Relaxed structures from a DFT study of the reaction O-H* + O-SiH2(NHtBu)* → (O)2SiH2* + tBuNH2 (later ligand exchange; following O-H* + SiH2(NHtBu)2 → O-SiH2(NHtBu)* + tBuNH2; the grafted Si is bonded to one O of the surface) on hydroxylated α-Al2O3(0001), with 15.3 bridging OH per nm²

They can include metastable forms and reference structures, such as a clean host or a free molecule. Learned potentials proposed many of the starting structures, and made any amorphous part.

A slab (Al49H21O84Si), relaxed in r2SCAN+rVV10 with the first 35 atoms held:
155
Lattice="12.5758 0 0 -6.2879 10.891 0 0 0 25" pbc="T T F"
Al 0.001 0 6
Al 8.085 1.556 6
Al 3.594 3.112 6
Al -0.897 4.668 6
Al 7.187 6.224 6
Al 2.696 7.78 6
Al -1.796 9.335 6
O 11.002 0.59 6.137
O 1.299 1.069 6.137
O 3.871 1.453 6.137
O 6.511 2.146 6.137
O 9.383 2.625 6.137
O -0.621 3.009 6.137
O 2.019 3.702 6.137
O 4.892 4.181 6.137
O 7.464 4.565 6.137
O -2.472 5.258 6.137
O 0.401 5.737 6.137
O 2.972 6.121 6.137
O 5.612 6.814 6.137
O -4.091 7.293 6.137
O -1.519 7.677 6.137
O 1.121 8.369 6.137
O 3.994 8.848 6.137
O 6.565 9.233 6.137
O -3.37 9.925 6.137
O -0.498 10.404 6.137
O 2.074 10.788 6.137
Al 5.39 1.038 7.002
Al 0.899 2.594 7.002
Al 8.984 4.149 7.002
Al 4.492 5.705 7.002
Al 0.001 7.261 7.002
Al -4.49 8.817 7.002
Al 3.594 10.373 7.002
Al 2.695 0.518 7.279
Al 10.779 2.075 7.282
Al 6.291 3.63 7.279
Al 1.796 5.189 7.28
Al -2.694 6.743 7.28
Al 5.39 8.299 7.282
Al 0.9 9.854 7.282
O 4.276 0.065 8.28
O 6.79 0.558 8.28
O 9.598 0.933 8.28
O -0.218 1.624 8.285
O 2.297 2.113 8.274
O 5.109 2.486 8.274
O 7.871 3.176 8.281
O 10.386 3.667 8.28
O 0.612 4.045 8.28
O 3.375 4.733 8.28
O 5.891 5.227 8.274
O 8.701 5.6 8.277
O -1.112 6.29 8.281
O 1.401 6.786 8.283
O 4.207 7.156 8.281
O 6.968 7.846 8.278
O -3.094 8.34 8.274
O -0.282 8.714 8.279
O 2.477 9.402 8.285
O 4.99 9.895 8.281
O -4.778 10.269 8.277
Al 3.599 3.105 9.137
Al 7.188 6.222 9.148
Al -1.798 9.334 9.149
Al 8.089 1.554 9.154
Al -0.9 4.667 9.156
Al 2.699 7.787 9.167
Al 6.286 10.889 9.155
Al 5.392 1.034 9.612
Al 0.89 2.585 9.607
Al 8.983 4.148 9.613
Al 4.497 5.706 9.605
Al -0.003 7.271 9.609
Al -4.501 8.822 9.608
Al 3.592 10.374 9.621
O 4.71 4.066 10.445
O 8.362 0.121 10.47
O 11.185 0.487 10.475
O 1.109 0.961 10.463
O 3.866 1.673 10.457
O 6.698 2.031 10.467
O 9.204 2.523 10.473
O -0.598 3.245 10.495
O 2.193 3.579 10.455
O 7.46 4.788 10.458
O -2.281 5.141 10.459
O 0.225 5.635 10.466
O 2.97 6.35 10.459
O 5.794 6.7 10.463
O 8.289 7.188 10.453
O -1.529 7.906 10.45
O 1.302 8.248 10.487
O 3.799 8.742 10.476
O 6.557 9.457 10.463
O -3.191 9.818 10.461
O -0.683 10.298 10.47
Al 1.823 5.179 11.302
Al 2.689 0.516 11.388
Al 10.789 2.089 11.407
Al 6.292 3.627 11.382
Al -2.715 6.742 11.359
Al 5.384 8.299 11.391
Al 0.903 9.85 11.393
Al 12.547 0.02 11.728
Al 8.067 1.575 11.728
Al 3.583 3.115 11.7
Al -0.894 4.71 11.743
Al 7.153 6.243 11.72
Al -1.827 9.361 11.719
Al 2.658 7.775 11.775
O 3.183 4.65 12.539
O 6.938 0.439 12.61
O 9.61 1.118 12.58
O -0.414 1.546 12.639
O 2.424 2.018 12.585
O 5.113 2.648 12.561
O 7.66 3.099 12.626
O -2.013 3.578 12.629
H 8.407 3.72 12.65
O 6.031 5.106 12.602
H 3.912 5.288 12.61
O 8.697 5.763 12.552
O -1.355 6.262 12.567
H -0.682 6.964 12.584
O 4.229 7.315 12.553
O 6.762 7.765 12.622
O -2.972 8.237 12.587
H 7.521 8.373 12.642
O -0.288 8.861 12.568
O 2.263 9.316 12.64
O 5.132 9.781 12.608
O -4.772 10.44 12.565
O -2.228 10.881 12.625
H 4.81 0.608 12.653
H 0.362 2.128 12.685
O 1.605 6.64 12.705
H 3.027 9.917 12.663
O 0.617 4.407 12.756
H 7.321 0.157 13.445
H 2.76 1.772 13.45
H 6.418 4.825 13.434
H -2.615 7.954 13.432
H 5.499 9.494 13.447
H 9.766 1.377 13.487
H 5.27 2.908 13.468
H -1.604 3.305 13.454
H 8.888 6 13.458
H 4.393 7.469 13.483
H -0.115 9.091 13.481
H -4.593 10.664 13.477
Si 1.148 5.548 13.826
H 0.053 6.091 14.673
H 2.168 5.08 14.792

A slab (Al49H21O84Si), relaxed in r2SCAN+rVV10 with the first 35 atoms held:
155
Lattice="12.5758 0 0 -6.2879 10.891 0 0 0 25" pbc="T T F"
Al 0.001 0 6
Al 8.085 1.556 6
Al 3.594 3.112 6
Al -0.897 4.668 6
Al 7.187 6.224 6
Al 2.696 7.78 6
Al -1.796 9.335 6
O 11.002 0.59 6.137
O 1.299 1.069 6.137
O 3.871 1.453 6.137
O 6.511 2.146 6.137
O 9.383 2.625 6.137
O -0.621 3.009 6.137
O 2.019 3.702 6.137
O 4.892 4.181 6.137
O 7.464 4.565 6.137
O -2.472 5.258 6.137
O 0.401 5.737 6.137
O 2.972 6.121 6.137
O 5.612 6.814 6.137
O -4.091 7.293 6.137
O -1.519 7.677 6.137
O 1.121 8.369 6.137
O 3.994 8.848 6.137
O 6.565 9.233 6.137
O -3.37 9.925 6.137
O -0.498 10.404 6.137
O 2.074 10.789 6.137
Al 5.391 1.038 7.002
Al 0.899 2.594 7.002
Al 8.984 4.149 7.002
Al 4.492 5.705 7.002
Al 0.001 7.261 7.002
Al -4.491 8.817 7.002
Al 3.594 10.373 7.002
Al 2.695 0.518 7.281
Al 10.778 2.074 7.281
Al 6.29 3.63 7.279
Al 1.797 5.188 7.279
Al -2.694 6.744 7.28
Al 5.391 8.299 7.282
Al 0.899 9.854 7.282
O 4.276 0.065 8.278
O 6.789 0.558 8.276
O 9.597 0.932 8.279
O -0.219 1.624 8.287
O 2.295 2.112 8.274
O 5.108 2.486 8.272
O 7.87 3.177 8.279
O 10.386 3.665 8.281
O 0.61 4.044 8.281
O 3.377 4.733 8.278
O 5.895 5.23 8.274
O 8.703 5.601 8.275
O -1.111 6.288 8.282
O 1.401 6.783 8.284
O 4.209 7.157 8.279
O 6.969 7.849 8.279
O -3.094 8.341 8.274
O -0.282 8.712 8.279
O 2.476 9.4 8.284
O 4.99 9.894 8.283
O -4.78 10.272 8.28
Al 3.598 3.104 9.138
Al 7.194 6.228 9.149
Al 8.085 1.553 9.152
Al -0.903 4.665 9.154
Al 2.702 7.786 9.164
Al -1.799 9.335 9.151
Al 6.284 10.889 9.159
Al 5.389 1.032 9.613
Al 0.89 2.584 9.605
Al 8.982 4.149 9.61
Al 4.509 5.706 9.601
Al -0.005 7.267 9.608
Al -4.497 8.829 9.614
Al 3.587 10.371 9.621
O 2.198 3.582 10.444
O 4.723 4.067 10.441
O 2.98 6.353 10.45
O 8.354 0.115 10.466
O 11.18 0.484 10.475
O 1.099 0.973 10.479
O 3.869 1.673 10.458
O 6.698 2.033 10.461
O 9.193 2.52 10.463
O -0.603 3.234 10.506
O 7.468 4.794 10.457
O -2.277 5.14 10.456
O 0.23 5.622 10.47
O 5.798 6.706 10.464
O 8.293 7.191 10.454
O -1.528 7.904 10.451
O 1.301 8.239 10.488
O 3.797 8.742 10.478
O 6.562 9.464 10.474
O -3.197 9.826 10.466
O -0.682 10.293 10.463
Al 1.846 5.179 11.27
Al 2.681 0.537 11.422
Al 10.752 2.075 11.394
Al 6.309 3.638 11.384
Al -2.708 6.742 11.365
Al 5.382 8.302 11.395
Al 0.896 9.843 11.392
Al 12.549 0.027 11.735
Al 8.043 1.568 11.726
Al 3.634 3.105 11.703
Al -0.891 4.697 11.737
Al 7.16 6.253 11.723
Al -1.832 9.369 11.717
Al 2.652 7.766 11.774
O 5.159 2.648 12.542
O 3.19 4.647 12.518
O 6.927 0.428 12.611
O 9.578 1.102 12.566
O 2.514 2.035 12.638
O 7.674 3.104 12.619
O -2.041 3.581 12.604
H 8.433 3.71 12.634
O 6.037 5.116 12.598
H 3.912 5.291 12.61
O 8.701 5.77 12.556
O -1.338 6.245 12.571
H -0.671 6.953 12.592
O 4.222 7.312 12.557
O 6.762 7.773 12.626
O -2.97 8.234 12.581
O -0.294 8.855 12.567
O 2.254 9.301 12.644
O 5.13 9.782 12.61
O -4.783 10.49 12.607
O -2.232 10.882 12.609
H 4.785 0.626 12.681
O -0.502 1.522 12.667
O 1.592 6.597 12.683
H 7.517 8.385 12.662
H 3.018 9.901 12.666
H 0.12 2.24 12.795
H 1.743 2.592 12.78
O 0.63 4.329 12.771
H 7.316 0.151 13.444
H 6.406 4.826 13.435
H -2.635 7.983 13.444
H 5.51 9.501 13.446
H 9.769 1.317 13.478
H 5.27 2.833 13.473
H -1.748 3.349 13.487
H 8.882 6.019 13.462
H 4.389 7.475 13.485
H -0.134 9.108 13.477
H -4.578 10.861 13.468
Si 1.169 5.504 13.82
H 0.069 6.032 14.666
H 2.201 5.051 14.777
